Relaxed crystal structures

La3Ge2Cl (C2/m), relaxed in r2SCAN:
{"group": "C2/m", "cell": {"a": 7.637, "b": 13.214, "c": 7.551, "beta": 109.6}, "sites": [["Cl", "4g", 0, 0.1653, 0], ["Ge", "2b", 0, 0.5, 0], ["Ge", "2c", 0, 0, 0.5], ["Ge", "4h", 0, 0.6703, 0.5], ["La", "4i", 0.2629, 0, 0.264], ["La", "8j", 0.2504, 0.3373, 0.2616]]}

La2GeP (Cmcm), relaxed in r2SCAN:
{"group": "Cmcm", "cell": {"a": 4.432, "b": 24.015, "c": 4.177}, "sites": [["La", "4c", 0, 0.0676, 0.25], ["La", "4c", 0, 0.3107, 0.25], ["Ge", "4c", 0, 0.4639, 0.25], ["P", "4c", 0, 0.188, 0.25]]}

LaGeH (Pnma), relaxed in r2SCAN:
{"group": "Pnma", "cell": {"a": 8.3, "b": 4.149, "c": 6.417}, "sites": [["La", "4c", 0.1748, 0.25, 0.1197], ["Ge", "4c", 0.0252, 0.25, 0.6128], ["H", "4c", 0.3765, 0.25, 0.4222]]}
